Relaxed structures: Pnma BaCu2S2(100) on I41/amd TiO2(101)

2 cells of BaCu2S2(100) on 4 of TiO2(101), with [010] along [13-1]; the film is strained by −1.4% and −4.9% in the plane and +3.6% along its normal. The learned potential PET-MAD placed the film on the substrate, for up to three pairs of terminations. DFT then relaxed up to 6 Å on each side of the interface, with the rest of the substrate held and the rest of the film rigid, and the same atoms of each slab alone.

The interface (20 Ba, 40 Cu, 96 O, 40 S and 48 Ti atoms), relaxed in r2SCAN+rVV10:
244
Lattice="-5.678 5.1208 0 -9.4633 -5.1208 0 0 0 57.6" pbc="T T F"
O -9.468 -4.171 6.574
O -11.36 0.949 6.574
O -7.575 0.949 6.574
O -3.79 0.949 6.574
O -11.358 -2.058 7.207
O -7.573 -2.058 7.207
O -9.466 3.062 7.207
O -5.68 3.062 7.207
Ti -9.467 -2.56 7.429
Ti -5.682 -2.56 7.429
Ti -7.574 2.561 7.429
Ti -3.789 2.561 7.429
O -13.252 -0.605 7.978
O -9.466 -0.605 7.978
O -5.681 -0.605 7.978
O -1.896 -0.605 7.978
Ti -11.365 -0.228 7.996
Ti -7.579 -0.228 7.996
Ti -3.794 -0.228 7.996
Ti -5.687 4.893 7.996
O -9.465 -3.495 8.938
O -11.358 1.625 8.938
O -7.572 1.625 8.938
O -3.787 1.625 8.938
O -11.357 -0.619 10.035
O -7.572 -0.619 10.035
O -3.787 -0.619 10.035
O -5.679 4.502 10.035
Ti -9.459 -3.983 10.832
Ti -11.352 1.137 10.832
Ti -7.566 1.138 10.832
Ti -3.781 1.138 10.832
O -7.571 -3.581 10.958
O -9.463 1.54 10.958
O -5.678 1.54 10.958
O -1.893 1.54 10.958
O -9.463 -2.102 11.514
O -5.678 -2.102 11.514
O -7.571 3.019 11.514
O -3.785 3.019 11.514
Ti -11.356 -1.735 11.66
Ti -7.571 -1.735 11.66
Ti -3.785 -1.735 11.66
Ti -5.678 3.386 11.66
O -9.463 -5.012 12.393
O -11.356 0.108 12.393
O -7.571 0.108 12.393
O -3.785 0.108 12.393
O -11.356 -2.068 13.564
O -7.571 -2.068 13.564
O -9.463 3.053 13.564
O -5.678 3.053 13.564
Ti -11.356 -0.224 14.298
Ti -7.571 -0.224 14.298
Ti -3.785 -0.224 14.298
Ti -5.678 4.897 14.298
O -13.249 0.143 14.444
O -9.463 0.143 14.444
O -5.678 0.143 14.444
O -1.893 0.143 14.444
O -9.463 -3.501 15.031
O -11.356 1.62 15.031
O -7.571 1.62 15.031
O -3.785 1.62 15.031
Ti -11.356 -3.134 15.177
Ti -7.571 -3.134 15.177
Ti -9.463 1.987 15.177
Ti -5.678 1.987 15.177
O -11.356 -1.291 15.91
O -7.571 -1.291 15.91
O -3.785 -1.291 15.91
O -5.678 3.83 15.91
O -7.571 -3.467 17.082
O -9.463 1.654 17.082
O -5.678 1.654 17.082
O -1.893 1.654 17.082
Ti -11.356 -1.623 17.815
Ti -7.571 -1.623 17.815
Ti -3.785 -1.623 17.815
Ti -5.678 3.498 17.815
O -13.249 -1.256 17.961
O -9.463 -1.256 17.961
O -5.678 -1.256 17.961
O -7.571 3.865 17.961
O -9.463 -4.9 18.548
O -11.356 0.221 18.548
O -7.571 0.22 18.548
O -3.785 0.22 18.548
Ti -13.249 0.588 18.694
Ti -9.463 0.588 18.694
Ti -5.678 0.588 18.694
Ti -1.893 0.588 18.694
O -11.356 -2.69 19.428
O -7.571 -2.69 19.428
O -9.463 2.431 19.428
O -5.678 2.431 19.428
O -13.249 0.255 20.599
O -9.463 0.255 20.599
O -5.678 0.255 20.599
O -1.893 0.255 20.599
Ti -11.356 -3.022 21.332
Ti -7.571 -3.022 21.332
Ti -9.463 2.099 21.332
Ti -5.678 2.099 21.332
O -9.466 -2.667 21.459
O -5.675 -2.669 21.491
O -7.574 2.459 21.472
O -3.784 2.456 21.469
O -7.562 -1.18 22.026
O -5.68 3.943 22.029
O -11.356 -1.191 22.072
O -3.788 -1.186 22.086
Ti -13.256 -0.793 22.146
Ti -9.456 -0.806 22.134
Ti -1.897 -0.793 22.147
Ti -5.681 -0.776 22.214
O -13.268 0.993 22.95
O -9.463 0.992 22.945
O -5.677 0.997 22.972
O -1.898 0.99 22.963
O -9.359 -1.242 24.022
O -13.301 -1.228 24.067
O -7.52 3.885 24.069
O -5.723 -1.214 24.166
Ti -13.236 0.667 24.903
Ti -9.493 0.702 24.87
Ti -1.898 0.66 24.912
O -9.463 -4.096 25.009
Ti -5.676 0.608 24.984
O -3.786 1.022 25.026
O -11.383 1.114 24.956
O -7.569 1.013 25.053
Ti -9.49 -2.156 25.543
Ti -7.546 2.947 25.579
Ti -3.795 2.975 25.601
O -11.362 -2.649 25.661
O -9.438 2.492 25.72
Ti -5.655 -2.135 25.797
O -5.667 2.474 25.837
O -7.613 -2.64 25.882
O -9.693 -0.486 26.308
O -13.172 -0.484 26.394
O -1.904 -0.524 26.446
O -5.604 -0.456 26.512
Cu -7.74 -2.751 28
Cu -10.24 0.088 28.102
Cu -1.446 -0.652 28.301
Cu -12.819 -0.099 28.377
S -11.212 2.002 28.383
Cu -3.897 1.077 28.639
S -12.183 -2.218 28.846
S -8.307 -0.702 28.877
S -9.185 -4.434 29.015
Cu -9.982 -2.295 28.963
Cu -4.101 -1.518 29.197
Cu -6.885 0.977 29.363
S -7.753 2.953 29.848
S -5.035 0.211 30.327
Ba -4.913 3.334 31.051
Ba -6.932 -2.073 31.194
Ba -9.716 0.683 31.244
Ba -2.055 0.71 31.252
S -9.721 -2.236 32.209
S -12.546 0.262 32.231
Cu -5.068 0.211 32.849
Cu -7.908 2.755 33.104
Cu -8.785 -4.09 33.199
Cu -11.637 -1.565 33.206
S -4.46 -1.996 33.431
S -7.299 0.565 33.431
S -3.626 1.875 33.819
S -6.465 4.435 33.819
Cu -8.753 -1.158 34.094
Cu -11.591 1.402 34.094
Cu -3.03 -0.359 34.42
Cu -5.869 2.201 34.42
S -7.825 -2.982 35.155
S -10.664 -0.421 35.155
Ba -10.695 -3.353 35.975
Ba -13.534 -0.793 35.975
Ba -5.963 -0.793 36.036
Ba -8.802 1.767 36.036
S -3.092 -0.421 36.858
S -5.931 2.139 36.858
Cu -7.763 -2.917 37.592
Cu -10.602 -0.357 37.592
Cu -4.02 1.403 37.918
Cu -6.859 3.963 37.918
S -8.359 -0.686 38.192
S -11.198 1.875 38.192
S -9.19 -4.555 38.581
S -12.029 -1.995 38.581
Cu -4.066 -1.53 38.855
Cu -6.905 1.03 38.855
Cu -9.783 -2.319 39.179
Cu -12.622 0.242 39.179
S -4.991 0.299 39.912
S -7.83 2.86 39.912
Ba -2.121 0.672 40.733
Ba -4.96 3.232 40.733
Ba -6.853 -1.887 40.8
Ba -9.692 0.674 40.8
S -9.725 -2.261 41.619
S -12.563 0.3 41.619
Cu -5.051 0.239 42.353
Cu -7.89 2.799 42.353
Cu -8.797 -4.088 42.677
Cu -11.636 -1.527 42.677
S -4.46 -1.996 42.952
S -7.299 0.565 42.952
S -3.626 1.875 43.34
S -6.465 4.435 43.34
Cu -8.753 -1.158 43.615
Cu -11.591 1.402 43.615
Cu -3.03 -0.359 43.941
Cu -5.869 2.201 43.941
S -7.825 -2.982 44.676
S -10.664 -0.421 44.676
Ba -10.695 -3.353 45.496
Ba -13.534 -0.793 45.496
Ba -5.963 -0.788 45.548
Ba -8.803 1.772 45.548
S -3.098 -0.431 46.355
S -5.936 2.129 46.355
Cu -7.755 -2.887 47.075
Cu -10.594 -0.327 47.075
Cu -4.054 1.371 47.431
Cu -6.893 3.931 47.431
S -8.341 -0.66 47.697
S -11.18 1.9 47.697
S -9.183 -4.559 48.021
S -12.022 -1.999 48.021
Cu -4.031 -1.517 48.393
Cu -6.87 1.043 48.393
Cu -9.747 -2.269 48.732
Cu -12.586 0.291 48.732
S -4.944 0.332 49.482
S -7.783 2.893 49.482
Ba -2.01 0.752 50.132
Ba -4.849 3.313 50.132
Ba -6.909 -1.941 50.299
Ba -9.748 0.619 50.299
S -9.719 -2.201 51.064
S -12.558 0.359 51.064

The strained slab of Pnma BaCu2S2(100) alone (20 Ba, 40 Cu and 40 S atoms), relaxed in r2SCAN+rVV10:
100
Lattice="-5.678 5.1208 0 -9.4633 -5.1208 0 0 0 35.84" pbc="T T F"
Cu -7.595 -2.757 6.478
Cu -10.331 -0.005 6.457
S -8.291 -0.677 6.796
S -11.165 1.942 6.834
Cu -12.785 -0.009 6.93
Cu -1.566 -0.72 7.002
Cu -3.619 1.064 7.012
S -9.262 -4.529 7.124
S -12.083 -2.102 7.112
Cu -9.888 -2.342 7.189
Cu -4.04 -1.506 7.533
Cu -6.986 0.898 7.732
S -5.017 0.266 8.548
S -7.827 2.827 8.47
Ba -4.886 3.326 9.327
Ba -6.915 -1.993 9.5
Ba -9.771 0.605 9.504
Ba -2.041 0.772 9.611
S -9.703 -2.229 10.498
S -12.564 0.297 10.489
Cu -5.067 0.224 11.128
Cu -7.897 2.774 11.155
Cu -8.785 -4.09 11.492
Cu -11.639 -1.529 11.486
S -4.458 -1.981 11.697
S -7.297 0.579 11.697
S -3.624 1.889 12.084
S -6.463 4.449 12.084
Cu -8.751 -1.144 12.36
Cu -11.59 1.416 12.36
Cu -3.028 -0.345 12.685
Cu -5.867 2.215 12.685
S -7.823 -2.967 13.421
S -10.662 -0.407 13.421
Ba -10.693 -3.339 14.241
Ba -13.532 -0.779 14.241
Ba -5.961 -0.779 14.302
Ba -8.8 1.782 14.302
S -3.09 -0.407 15.123
S -5.929 2.153 15.123
Cu -7.761 -2.903 15.857
Cu -10.6 -0.342 15.857
Cu -4.018 1.417 16.183
Cu -6.857 3.978 16.183
S -8.357 -0.672 16.457
S -11.196 1.889 16.457
S -9.188 -4.541 16.846
S -12.027 -1.981 16.846
Cu -4.064 -1.516 17.12
Cu -6.903 1.044 17.12
Cu -9.781 -2.305 17.445
Cu -12.62 0.256 17.445
S -4.989 0.314 18.177
S -7.828 2.874 18.177
Ba -2.119 0.686 18.998
Ba -4.958 3.246 18.998
Ba -6.851 -1.872 19.066
Ba -9.69 0.688 19.066
S -9.723 -2.246 19.884
S -12.562 0.314 19.884
Cu -5.049 0.253 20.618
Cu -7.888 2.814 20.618
Cu -8.795 -4.073 20.942
Cu -11.634 -1.513 20.942
S -4.458 -1.981 21.218
S -7.297 0.579 21.218
S -3.624 1.889 21.605
S -6.463 4.449 21.605
Cu -8.751 -1.144 21.881
Cu -11.59 1.416 21.881
Cu -3.028 -0.345 22.206
Cu -5.867 2.215 22.206
S -7.823 -2.967 22.942
S -10.662 -0.407 22.942
Ba -10.693 -3.339 23.762
Ba -13.532 -0.779 23.762
Ba -5.962 -0.774 23.814
Ba -8.801 1.786 23.814
S -3.096 -0.417 24.62
S -5.935 2.143 24.62
Cu -7.753 -2.873 25.34
Cu -10.592 -0.313 25.34
Cu -4.052 1.385 25.697
Cu -6.891 3.945 25.697
S -8.339 -0.646 25.963
S -11.178 1.915 25.963
S -9.181 -4.545 26.286
S -12.021 -1.985 26.286
Cu -4.029 -1.503 26.658
Cu -6.868 1.057 26.658
Cu -9.745 -2.255 26.997
Cu -12.584 0.306 26.997
S -4.942 0.347 27.748
S -7.781 2.907 27.748
Ba -2.008 0.766 28.397
Ba -4.847 3.327 28.397
Ba -6.907 -1.927 28.564
Ba -9.746 0.633 28.564
S -9.717 -2.187 29.329
S -12.556 0.374 29.329
